Relaxed structures: P63/mmc Nd(0001) on P213 RuSi(110)

8 cells of Nd(0001) on 3 of RuSi(110), with [1-100] along [1-10]; the film is strained by +4.0% and −4.5% in the plane and +0.1% along its normal. The learned potential PET-MAD placed the film on the substrate, for up to three pairs of terminations. DFT then relaxed up to 6 Å on each side of the interface, with the rest of the substrate held and the rest of the film rigid, and the same atoms of each slab alone.

The interface (Nd32Ru84Si84), relaxed in r2SCAN+rVV10:
200
Lattice="0 6.6485 0 -14.1035 0 0 0 0 46.08" pbc="T T F"
Si -11.261 3.233 6.525
Si -6.559 3.233 6.525
Si -1.858 3.233 6.525
Ru -13.579 2.634 7.048
Ru -8.878 2.634 7.048
Ru -4.176 2.634 7.048
Si -12.209 0.644 7.196
Si -7.508 0.644 7.196
Si -2.806 0.644 7.196
Ru -9.885 0.105 7.794
Ru -5.184 0.105 7.794
Ru -0.482 0.105 7.794
Ru -12.199 4.997 7.919
Ru -7.497 4.997 7.919
Ru -2.796 4.997 7.919
Si -9.788 4.452 8.461
Si -5.087 4.452 8.461
Si -0.386 4.452 8.461
Ru -11.183 2.418 8.735
Ru -6.482 2.418 8.735
Ru -1.78 2.418 8.735
Si -13.665 1.733 9.262
Si -8.963 1.733 9.262
Si -4.262 1.733 9.262
Si -11.314 6.608 9.711
Si -6.613 6.608 9.711
Si -1.912 6.608 9.711
Si -12.148 3.952 10.303
Si -7.447 3.952 10.303
Si -2.746 3.952 10.303
Ru -13.559 5.855 10.306
Ru -8.857 5.855 10.306
Ru -4.156 5.855 10.306
Ru -9.957 3.335 11.118
Ru -5.256 3.335 11.118
Ru -0.555 3.335 11.118
Ru -12.305 1.663 11.193
Ru -7.604 1.663 11.193
Ru -2.903 1.663 11.193
Si -9.815 1.078 11.966
Si -5.114 1.078 11.966
Si -0.413 1.078 11.966
Ru -11.188 5.785 11.966
Ru -6.487 5.785 11.966
Ru -1.786 5.785 11.966
Si -13.691 4.986 12.549
Si -8.99 4.986 12.549
Si -4.288 4.986 12.549
Si -11.34 3.324 13.044
Si -6.639 3.324 13.044
Si -1.938 3.324 13.044
Si -12.166 0.584 13.628
Si -7.465 0.584 13.628
Si -2.763 0.584 13.628
Ru -13.539 2.525 13.628
Ru -8.838 2.525 13.628
Ru -4.136 2.525 13.628
Ru -9.967 0 14.426
Ru -5.266 0 14.426
Ru -0.565 0 14.426
Ru -12.318 4.986 14.491
Ru -7.617 4.986 14.491
Ru -2.915 4.986 14.491
Ru -11.188 2.461 15.29
Ru -6.487 2.461 15.29
Ru -1.786 2.461 15.29
Si -9.815 4.403 15.29
Si -5.114 4.403 15.29
Si -0.413 4.403 15.29
Si -13.691 1.662 15.873
Si -8.99 1.662 15.873
Si -4.288 1.662 15.873
Si -11.34 0 16.368
Si -6.639 0 16.368
Si -1.938 0 16.368
Si -12.166 3.908 16.952
Si -7.465 3.908 16.952
Si -2.763 3.908 16.952
Ru -13.539 5.85 16.952
Ru -8.838 5.85 16.952
Ru -4.136 5.85 16.952
Ru -12.318 1.662 17.815
Ru -7.617 1.662 17.815
Ru -2.915 1.662 17.815
Ru -9.967 3.324 17.751
Ru -5.266 3.324 17.751
Ru -0.565 3.324 17.751
Si -9.815 1.078 18.614
Si -5.114 1.078 18.614
Si -0.413 1.078 18.614
Ru -11.188 5.785 18.614
Ru -6.487 5.785 18.614
Ru -1.786 5.785 18.614
Si -13.691 4.986 19.198
Si -8.99 4.986 19.198
Si -4.288 4.986 19.198
Si -11.34 3.324 19.692
Si -6.639 3.324 19.692
Si -1.938 3.324 19.692
Si -12.166 0.584 20.276
Si -7.465 0.584 20.276
Si -2.763 0.584 20.276
Ru -13.539 2.525 20.276
Ru -8.838 2.525 20.276
Ru -4.136 2.525 20.276
Ru -9.967 0 21.075
Ru -5.266 0 21.075
Ru -0.565 0 21.075
Ru -12.318 4.986 21.14
Ru -7.617 4.986 21.14
Ru -2.915 4.986 21.14
Ru -11.188 2.461 21.938
Ru -6.487 2.461 21.938
Ru -1.786 2.461 21.938
Si -9.815 4.403 21.938
Si -5.114 4.403 21.938
Si -0.413 4.403 21.938
Si -13.691 1.662 22.522
Si -8.99 1.662 22.522
Si -4.288 1.662 22.522
Si -11.34 0 23.017
Si -6.639 0 23.017
Si -1.938 0 23.017
Si -12.166 3.908 23.6
Si -7.465 3.908 23.6
Si -2.763 3.908 23.6
Ru -13.539 5.85 23.6
Ru -8.838 5.85 23.6
Ru -4.136 5.85 23.6
Ru -12.307 1.654 24.447
Ru -7.611 1.66 24.442
Ru -2.899 1.654 24.443
Ru -9.963 3.33 24.375
Ru -5.26 3.327 24.362
Ru -0.543 3.329 24.373
Si -5.113 1.057 25.242
Ru -11.218 5.76 25.246
Ru -6.5 5.771 25.244
Ru -1.789 5.774 25.249
Si -0.391 1.04 25.261
Si -9.819 1.052 25.252
Si -13.675 5.019 25.914
Si -8.972 5.023 25.881
Si -4.287 5.001 25.854
Si -1.9 3.292 26.274
Si -11.322 3.362 26.319
Si -6.61 3.378 26.314
Ru -4.124 2.537 26.831
Ru -8.813 2.572 26.834
Ru -13.516 2.528 26.864
Si -2.764 0.534 27.017
Si -7.444 0.555 27.002
Si -12.172 0.508 27.07
Ru -9.886 6.646 27.615
Ru -5.176 0.01 27.658
Ru -2.885 4.863 27.737
Ru -0.533 6.629 27.742
Ru -7.574 4.942 27.839
Ru -12.269 4.91 27.872
Ru -11.165 2.347 28.509
Ru -6.498 2.433 28.518
Ru -1.821 2.435 28.535
Si -9.868 4.406 28.518
Si -5.157 4.449 28.581
Si -0.399 4.423 28.697
Si -8.834 1.61 28.958
Si -13.642 1.701 29.031
Si -4.256 1.742 29.033
Nd -2.789 6.206 30.21
Nd -6.511 0.035 30.364
Nd -10.225 6.541 30.714
Nd -11.943 3.348 30.934
Nd -8.254 3.483 31.001
Nd -13.61 6.32 31.034
Nd -1.373 2.831 31.271
Nd -4.816 3.301 31.405
Nd -4.263 1.06 33.74
Nd -7.92 1.315 33.764
Nd -11.47 1.262 33.939
Nd -9.762 4.618 33.894
Nd -2.598 4.587 33.894
Nd -6.271 4.799 34.001
Nd -0.804 1.184 34.132
Nd -13.251 4.548 34.064
Nd -13.475 2.619 36.921
Nd -9.949 2.619 36.921
Nd -6.423 2.619 36.921
Nd -2.898 2.619 36.921
Nd -11.712 5.943 36.921
Nd -8.186 5.943 36.921
Nd -4.66 5.943 36.921
Nd -1.135 5.943 36.921
Nd -11.74 1.608 39.721
Nd -8.214 1.608 39.721
Nd -4.688 1.608 39.721
Nd -1.162 1.608 39.721
Nd -13.503 4.932 39.721
Nd -9.977 4.932 39.721
Nd -6.451 4.932 39.721
Nd -2.925 4.932 39.721

The strained slab of P63/mmc Nd(0001) alone (Nd32), relaxed in r2SCAN+rVV10:
32
Lattice="0 6.6485 0 -14.1035 0 0 0 0 22.4" pbc="T T F"
Nd -4.424 5.775 6.91
Nd -13.218 2.439 7.005
Nd -9.689 2.419 6.97
Nd -2.611 2.436 6.961
Nd -6.182 2.47 7.008
Nd -11.456 5.792 6.968
Nd -7.924 5.771 7.008
Nd -0.868 5.79 7.017
Nd -11.455 1.127 9.803
Nd -4.39 1.122 9.754
Nd -7.932 1.162 9.8
Nd -0.884 1.163 9.805
Nd -13.222 4.472 9.81
Nd -9.695 4.472 9.784
Nd -6.136 4.5 9.797
Nd -2.683 4.474 9.756
Nd -13.294 2.782 12.922
Nd -9.768 2.782 12.922
Nd -6.242 2.782 12.922
Nd -2.716 2.782 12.922
Nd -11.531 6.106 12.922
Nd -8.005 6.106 12.922
Nd -4.479 6.106 12.922
Nd -0.954 6.106 12.922
Nd -11.559 1.771 15.722
Nd -8.033 1.771 15.722
Nd -4.507 1.771 15.722
Nd -0.981 1.771 15.722
Nd -13.322 5.095 15.722
Nd -9.796 5.095 15.722
Nd -6.27 5.095 15.722
Nd -2.744 5.095 15.722
